Relaxed surfaces of LaIn2 (Imma)

Miller indices refer to the conventional cell with roughly a = 4.8 Å, b = 7.7 Å, c = 9.1 Å. A slab's termination, or an adsorbate's site, needn't be the most stable one. Unless it was free, the lattice is the bulk crystal's, which may come from another functional.

A (011) slab (8 In and 4 La atoms, net moment 0.9 μB), relaxed in r2SCAN:
12
Lattice="4.7778 0 0 2.3889 6.0229 0 0 0 25.2471" pbc="T T F"
In 2.389 1.929 7.929
La 2.389 5.643 7.949
In 4.778 3.184 8.986
In 4.778 5.875 10.331
In 4.778 1.158 11.349
La 2.389 3.677 11.449
La 2.389 0.47 13.798
In 4.778 2.989 13.898
In 2.389 4.295 14.917
In 4.778 0.963 16.261
In 2.389 2.218 17.318
La 4.778 4.527 17.299

A (112) slab (16 In and 8 La atoms, net moment 3.5 μB), relaxed in r2SCAN:
24
Lattice="6.4794 0 0 -2.8734 8.6391 0 0 0 26.4132" pbc="T T F"
In 0.647 3.639 7.945
In 2.604 5.814 8.195
La 5.678 0.646 8.311
In 2.44 1.403 8.849
La -0.628 6.697 9.075
In 4.357 3.633 9.315
In 2.349 7.041 10.874
In 0.855 0.414 11.258
La 1.041 3.912 11.3
In 4.247 4.886 12.011
La 4.052 1.441 12.116
In -0.205 6.925 12.503
In 0.606 1.622 13.91
La 2.828 7.107 14.298
In 2.633 3.662 14.403
La -0.64 4.636 15.113
In -0.454 8.134 15.155
In 4.531 1.507 15.539
In 2.523 4.915 17.098
La 1.029 1.851 17.338
In -2.039 7.145 17.564
La 1.203 7.901 18.102
In 4.276 2.734 18.218
In -0.246 4.909 18.469

A (103) slab (16 In and 8 La atoms, net moment 2.2 μB), relaxed in r2SCAN:
24
Lattice="7.75 0 0 -3.875 8.5218 0 0 0 24.3202" pbc="T T F"
In 0.402 2.931 8.194
In 3.473 2.931 8.194
La 1.938 5.958 8.165
In -3.47 8.5 8.261
In -0.405 8.5 8.261
La -1.938 5.57 8.702
La 5.813 1.652 10.375
In 0.374 4.242 10.924
In 3.501 4.242 10.924
In 0.356 7.157 10.862
In 3.519 7.157 10.862
La 1.938 1.247 11.223
La -1.938 5.818 13.097
In -0.374 2.823 13.396
In 4.249 2.823 13.396
In 0.356 8.429 13.459
In 3.519 8.429 13.459
La 1.938 5.413 13.945
La 1.938 1.495 15.618
In -0.402 4.134 16.126
In 4.277 4.134 16.126
In -0.405 7.086 16.06
In 4.28 7.086 16.06
La 5.813 1.106 16.156

A (001) slab (12 In and 6 La atoms, net moment 1.8 μB), relaxed in r2SCAN:
18
Lattice="4.7778 0 0 0 7.75 0 0 0 28.3726" pbc="T T F"
La 0 5.813 8.076
In 2.389 0.431 8.71
In 2.389 3.444 8.71
In 0 0.43 10.466
In 0 3.445 10.466
La 2.389 5.813 11.356
La 2.389 1.938 12.379
In 0 4.282 13.362
In 0 7.343 13.362
In 2.389 4.282 15.01
In 2.389 7.343 15.01
La 0 1.938 15.994
La 0 5.813 17.016
In 2.389 0.43 17.906
In 2.389 3.445 17.906
In 0 0.431 19.663
In 0 3.444 19.663
La 2.389 5.813 20.297
